Relaxed structures: Pm-3n Mo3Ge(100) on Fm-3m GdSb(100)

4 cells of Mo3Ge(100) on 5 of GdSb(100), with [001] along [01-3]; the film is strained by −0.2% and −0.2% in the plane and +0.3% along its normal. The learned potential PET-MAD placed the film on the substrate, for up to three pairs of terminations. DFT then relaxed up to 6 Å on each side of the interface, with the rest of the substrate held and the rest of the film rigid, and the same atoms of each slab alone.

The interface (20 Gd, 20 Ge, 60 Mo and 20 Sb atoms), relaxed in r2SCAN+rVV10:
120
Lattice="4.4039 8.8078 0 -8.8078 4.4039 0 0 0 35.84" pbc="T T F"
Sb -0.003 0.007 6.731
Sb -4.406 4.411 6.731
Sb -0.002 4.411 6.731
Sb -4.406 8.815 6.731
Sb -0.002 8.815 6.731
Gd -2.206 2.21 6.975
Gd -6.61 6.614 6.975
Gd -2.206 6.614 6.975
Gd 2.198 6.614 6.975
Gd -2.206 11.018 6.975
Gd 0.002 0.006 9.883
Gd -4.402 4.41 9.883
Gd 0.002 4.41 9.883
Gd -4.402 8.814 9.883
Gd 0.002 8.814 9.883
Sb -2.203 2.208 9.961
Sb -6.606 6.612 9.961
Sb -2.203 6.612 9.961
Sb 2.201 6.612 9.961
Sb -2.203 11.016 9.961
Gd -6.601 6.63 12.896
Sb -0.026 8.815 12.942
Sb -0.001 0.015 13.018
Gd 2.237 6.574 13.003
Gd -2.216 11.03 13.024
Gd -2.212 2.25 13.1
Sb -4.413 4.412 13.051
Sb -0.023 4.422 13.07
Gd -2.201 6.59 13.073
Sb -4.353 8.8 13.141
Sb -6.707 6.669 15.771
Gd 0.271 8.684 15.88
Sb 2.303 6.497 16.013
Gd -0.099 0.142 16.136
Gd -4.764 4.461 16.199
Sb -2.383 2.295 16.361
Gd 0.05 4.376 16.376
Gd -4.424 8.609 16.456
Sb -2.077 6.591 16.69
Sb -2.295 10.985 16.854
Mo -2.74 4.31 18.299
Mo -0.913 8.758 18.341
Mo -4.969 11.148 18.272
Mo -7.111 6.59 18.351
Mo -2.847 1.574 19.25
Ge -0.58 3.163 19.218
Ge -5 5.365 19.217
Ge 1.465 7.663 19.184
Mo -5.048 2.608 19.366
Mo -7.266 3.786 19.383
Mo -0.641 5.979 19.398
Mo -2.928 7.103 19.443
Mo -0.619 0.44 19.488
Mo 1.516 4.915 19.464
Ge -3.005 9.817 19.49
Mo -5.116 8.141 19.553
Mo -2.876 4.295 20.662
Mo -7.262 6.511 20.716
Mo -0.663 8.721 20.682
Mo -5.133 10.953 20.693
Ge -3.963 2.102 21.846
Mo -1.231 2.125 21.848
Mo -5.618 4.314 21.835
Mo -0.134 4.321 21.841
Mo 2.063 8.727 21.84
Ge -8.38 4.307 21.896
Mo -4.529 6.507 21.885
Ge -1.783 6.517 21.857
Mo 0.963 6.535 21.863
Ge -6.197 8.733 21.919
Mo -3.43 8.719 21.919
Mo -2.319 10.936 21.881
Mo -2.871 4.315 23.133
Mo -7.288 6.515 23.141
Mo -0.678 8.723 23.149
Mo -5.08 10.928 23.143
Mo -0.681 0.466 24.343
Mo -2.882 1.567 24.343
Mo -5.085 2.668 24.343
Ge -0.68 3.217 24.343
Mo -7.286 3.769 24.343
Mo 1.521 4.87 24.343
Ge -5.084 5.419 24.343
Mo -0.68 5.971 24.343
Mo -2.883 7.072 24.343
Ge 1.522 7.621 24.343
Mo -5.084 8.173 24.343
Ge -2.882 9.823 24.343
Mo -2.881 4.319 25.625
Mo -7.285 6.521 25.625
Mo -0.679 8.723 25.625
Mo -5.083 10.925 25.625
Ge -3.982 2.118 26.703
Ge -8.385 4.319 26.703
Ge -1.78 6.521 26.703
Ge -6.183 8.723 26.703
Mo -1.227 2.12 26.763
Mo -5.631 4.322 26.763
Mo -0.129 4.315 26.762
Mo -4.533 6.517 26.762
Mo 0.975 6.524 26.763
Mo -3.429 8.726 26.763
Mo 2.073 8.719 26.762
Mo -2.331 10.921 26.762
Mo -2.881 4.319 28.186
Mo -7.285 6.521 28.186
Mo -0.679 8.723 28.186
Mo -5.083 10.925 28.186
Mo -0.684 0.468 28.986
Mo -2.873 1.562 28.981
Mo -5.088 2.67 28.986
Mo -7.277 3.764 28.981
Mo 1.518 4.872 28.986
Mo -0.671 5.966 28.981
Mo -2.886 7.074 28.986
Mo -5.075 8.168 28.981
Ge -0.679 3.221 29.197
Ge -5.083 5.423 29.197
Ge 1.523 7.624 29.197
Ge -2.881 9.826 29.197

The strained slab of Pm-3n Mo3Ge(100) alone (20 Ge and 60 Mo atoms), relaxed in r2SCAN+rVV10:
80
Lattice="4.4039 8.8078 0 -8.8078 4.4039 0 0 0 24" pbc="T T F"
Mo -2.932 4.241 6.569
Mo -7.262 6.577 6.572
Mo -0.657 8.777 6.572
Mo -5.129 10.858 6.57
Ge -0.684 3.226 7.445
Ge -2.886 9.831 7.445
Ge -5.086 5.428 7.472
Ge 1.519 7.63 7.472
Mo -0.689 0.476 7.69
Mo -2.883 1.572 7.69
Mo -5.093 2.672 7.69
Mo -7.285 3.771 7.691
Mo 1.513 4.874 7.69
Mo -0.679 5.973 7.691
Mo -2.89 7.083 7.691
Mo -5.085 8.178 7.69
Mo -2.886 4.324 8.878
Mo -7.293 6.524 8.88
Mo -0.688 8.725 8.88
Mo -5.088 10.931 8.878
Ge -3.988 2.122 10.11
Mo -1.234 2.125 10.071
Ge -8.392 4.324 10.103
Mo -5.639 4.326 10.075
Mo -0.138 4.319 10.071
Mo -4.54 6.521 10.075
Ge -1.787 6.525 10.103
Mo 0.967 6.528 10.075
Ge -6.19 8.728 10.11
Mo -3.435 8.731 10.071
Mo 2.066 8.723 10.075
Mo -2.34 10.925 10.071
Mo -2.886 4.328 11.373
Mo -7.292 6.522 11.374
Mo -0.686 8.724 11.375
Mo -5.088 10.933 11.374
Mo -0.686 0.47 12.56
Mo -2.887 1.571 12.56
Mo -5.09 2.672 12.56
Ge -0.685 3.222 12.56
Mo -7.291 3.773 12.56
Mo 1.516 4.874 12.56
Ge -5.089 5.424 12.56
Mo -0.685 5.975 12.56
Mo -2.888 7.076 12.56
Ge 1.517 7.625 12.56
Mo -5.089 8.177 12.56
Ge -2.887 9.828 12.56
Mo -2.887 4.323 13.842
Mo -7.29 6.526 13.842
Mo -0.685 8.727 13.842
Mo -5.089 10.929 13.842
Ge -3.987 2.122 14.92
Ge -8.391 4.324 14.92
Ge -1.785 6.526 14.92
Ge -6.189 8.728 14.92
Mo -1.233 2.125 14.98
Mo -5.636 4.327 14.98
Mo -0.135 4.319 14.979
Mo -4.538 6.521 14.979
Mo 0.969 6.528 14.98
Mo -3.435 8.73 14.98
Mo 2.067 8.723 14.979
Mo -2.337 10.925 14.979
Mo -2.886 4.324 16.403
Mo -7.29 6.526 16.403
Mo -0.684 8.727 16.403
Mo -5.088 10.929 16.403
Mo -0.69 0.472 17.203
Mo -2.878 1.566 17.199
Mo -5.094 2.674 17.203
Mo -7.282 3.768 17.199
Mo 1.512 4.876 17.203
Mo -0.676 5.97 17.199
Mo -2.892 7.078 17.203
Mo -5.08 8.172 17.199
Ge -0.685 3.225 17.414
Ge -5.089 5.427 17.414
Ge 1.517 7.629 17.414
Ge -2.887 9.831 17.414

The interface (20 Gd, 20 Ge, 60 Mo and 20 Sb atoms), relaxed in r2SCAN+rVV10:
120
Lattice="4.4039 8.8078 0 -8.8078 4.4039 0 0 0 35.84" pbc="T T F"
Sb -0.003 0.007 6.529
Sb -4.406 4.411 6.529
Sb -0.002 4.411 6.529
Sb -4.406 8.815 6.529
Sb -0.002 8.815 6.529
Gd -2.206 2.21 6.773
Gd -6.61 6.614 6.773
Gd -2.206 6.614 6.773
Gd 2.198 6.614 6.773
Gd -2.206 11.018 6.773
Gd 0.002 0.006 9.681
Gd -4.402 4.41 9.681
Gd 0.002 4.41 9.681
Gd -4.402 8.814 9.681
Gd 0.002 8.814 9.681
Sb -2.203 2.208 9.759
Sb -6.606 6.612 9.759
Sb -2.203 6.612 9.759
Sb 2.201 6.612 9.759
Sb -2.203 11.016 9.759
Sb -4.403 8.808 12.716
Sb -0.019 8.837 12.75
Sb 0.022 4.376 12.752
Gd -6.59 6.567 12.835
Gd -2.189 6.57 12.844
Gd 2.191 6.643 12.842
Gd -2.214 11.05 12.835
Sb 0.001 0.019 12.862
Gd -2.199 2.202 12.852
Sb -4.4 4.385 12.859
Gd -4.407 8.809 15.66
Gd 0.051 4.428 15.781
Gd -0.048 8.768 15.776
Sb -2.197 2.189 15.999
Sb -2.162 6.544 15.979
Sb -6.468 6.632 16.02
Sb 2.161 6.658 15.971
Sb -2.325 10.963 16.014
Gd 0.033 0.084 16.067
Gd -4.424 4.3 16.059
Mo -1.646 3.324 18.587
Ge 1.039 3.326 18.563
Mo -6.115 5.493 18.628
Ge -3.375 5.482 18.59
Mo -0.668 5.506 18.589
Mo 0.697 7.646 18.575
Mo -4.964 7.693 18.571
Ge 3.403 7.665 18.589
Ge -1.012 9.827 18.567
Mo 1.673 9.83 18.589
Mo -3.804 9.868 18.577
Mo -2.664 12.07 18.628
Mo 0.011 1.098 19.548
Mo 2.235 5.478 19.526
Mo -2.204 7.671 19.525
Mo -4.388 3.247 19.55
Ge -2.186 2.172 20.957
Mo 0.001 3.835 20.972
Ge -6.591 4.374 20.997
Mo -2.195 4.925 20.965
Mo -4.407 6.028 20.975
Ge 0.016 6.578 20.955
Mo -6.598 7.132 20.957
Mo 2.224 8.226 20.962
Ge -4.389 8.777 20.959
Mo 0.029 9.319 20.973
Mo -2.182 10.424 20.959
Mo -4.371 11.529 20.976
Mo 0.008 1.077 22.083
Mo -4.382 3.267 22.084
Mo 2.216 5.47 22.072
Mo -2.186 7.683 22.072
Mo -1.636 3.273 23.398
Ge 1.116 3.273 23.397
Mo -6.04 5.475 23.398
Ge -3.288 5.475 23.397
Mo -0.536 5.475 23.398
Mo -4.94 7.677 23.398
Mo 0.566 7.677 23.398
Ge 3.318 7.677 23.397
Mo -3.838 9.879 23.398
Ge -1.086 9.879 23.397
Mo 1.666 9.879 23.398
Mo -2.738 12.081 23.398
Mo 0.015 1.07 24.604
Mo -4.389 3.272 24.604
Mo 2.217 5.474 24.604
Mo -2.187 7.676 24.604
Ge -2.185 2.175 25.815
Ge -6.589 4.376 25.815
Ge 0.017 6.578 25.815
Ge -4.387 8.78 25.815
Mo 0.037 3.815 25.889
Mo -2.208 4.937 25.887
Mo -4.367 6.017 25.889
Mo -6.612 7.139 25.887
Mo 2.239 8.219 25.889
Mo -0.006 9.341 25.887
Mo -2.165 10.421 25.889
Mo -4.41 11.543 25.887
Mo 0.016 1.073 27.082
Mo -4.388 3.275 27.082
Mo 2.218 5.477 27.082
Mo -2.186 7.679 27.082
Mo -1.637 3.285 28.203
Mo -6.041 5.487 28.203
Mo -0.545 5.469 28.2
Mo -4.949 7.671 28.2
Mo 0.565 7.689 28.203
Mo -3.839 9.891 28.203
Mo 1.657 9.873 28.2
Mo -2.747 12.075 28.2
Ge 1.109 3.279 28.675
Ge -3.295 5.481 28.675
Ge 3.311 7.683 28.675
Ge -1.093 9.885 28.675
Mo 0.033 1.061 29.394
Mo -4.371 3.263 29.394
Mo 2.235 5.464 29.394
Mo -2.169 7.666 29.394

The strained slab of Pm-3n Mo3Ge(100) alone (20 Ge and 60 Mo atoms), relaxed in r2SCAN+rVV10:
80
Lattice="4.4039 8.8078 0 -8.8078 4.4039 0 0 0 24" pbc="T T F"
Ge 1.116 3.258 6.452
Ge -3.288 5.46 6.452
Ge 3.318 7.661 6.453
Ge -1.086 9.864 6.453
Mo -1.63 3.269 6.716
Mo -0.541 5.448 6.716
Mo -6.034 5.471 6.716
Mo -4.945 7.65 6.716
Mo 0.572 7.673 6.716
Mo -3.832 9.875 6.716
Mo 1.661 9.852 6.716
Mo -2.743 12.054 6.716
Mo 0.015 1.056 7.558
Mo -4.389 3.258 7.558
Mo 2.217 5.46 7.558
Mo -2.187 7.662 7.558
Ge -2.187 2.157 9.026
Mo 0.025 3.803 8.982
Ge -6.591 4.359 9.026
Mo -2.197 4.914 8.983
Mo -4.379 6.005 8.982
Ge 0.015 6.56 9.026
Mo -6.601 7.116 8.983
Mo 2.227 8.207 8.982
Ge -4.389 8.762 9.026
Mo 0.005 9.318 8.983
Mo -2.177 10.409 8.982
Mo -4.399 11.52 8.983
Mo 0.015 1.056 10.126
Mo -4.389 3.258 10.126
Mo 2.217 5.46 10.126
Mo -2.187 7.662 10.126
Mo -1.636 3.257 11.431
Ge 1.116 3.258 11.43
Mo -6.04 5.459 11.431
Ge -3.288 5.46 11.43
Mo -0.536 5.46 11.43
Mo -4.94 7.662 11.43
Mo 0.566 7.661 11.431
Ge 3.318 7.662 11.43
Mo -3.838 9.863 11.431
Ge -1.086 9.864 11.43
Mo 1.665 9.863 11.43
Mo -2.738 12.065 11.43
Mo 0.015 1.054 12.636
Mo -4.389 3.256 12.636
Mo 2.217 5.458 12.636
Mo -2.187 7.66 12.636
Ge -2.185 2.159 13.848
Ge -6.589 4.361 13.848
Ge 0.017 6.563 13.848
Ge -4.387 8.765 13.848
Mo 0.037 3.8 13.922
Mo -2.208 4.921 13.92
Mo -4.367 6.002 13.922
Mo -6.612 7.123 13.92
Mo 2.239 8.204 13.922
Mo -0.006 9.325 13.92
Mo -2.165 10.405 13.922
Mo -4.41 11.527 13.92
Mo 0.016 1.058 15.114
Mo -4.388 3.26 15.114
Mo 2.218 5.462 15.114
Mo -2.186 7.664 15.114
Mo -1.637 3.27 16.236
Mo -6.041 5.472 16.236
Mo -0.545 5.454 16.232
Mo -4.949 7.656 16.232
Mo 0.564 7.674 16.236
Mo -3.84 9.876 16.236
Mo 1.657 9.858 16.232
Mo -2.747 12.06 16.232
Ge 1.108 3.264 16.708
Ge -3.296 5.466 16.708
Ge 3.31 7.668 16.708
Ge -1.094 9.87 16.708
Mo 0.033 1.045 17.427
Mo -4.371 3.247 17.427
Mo 2.234 5.449 17.427
Mo -2.17 7.651 17.427
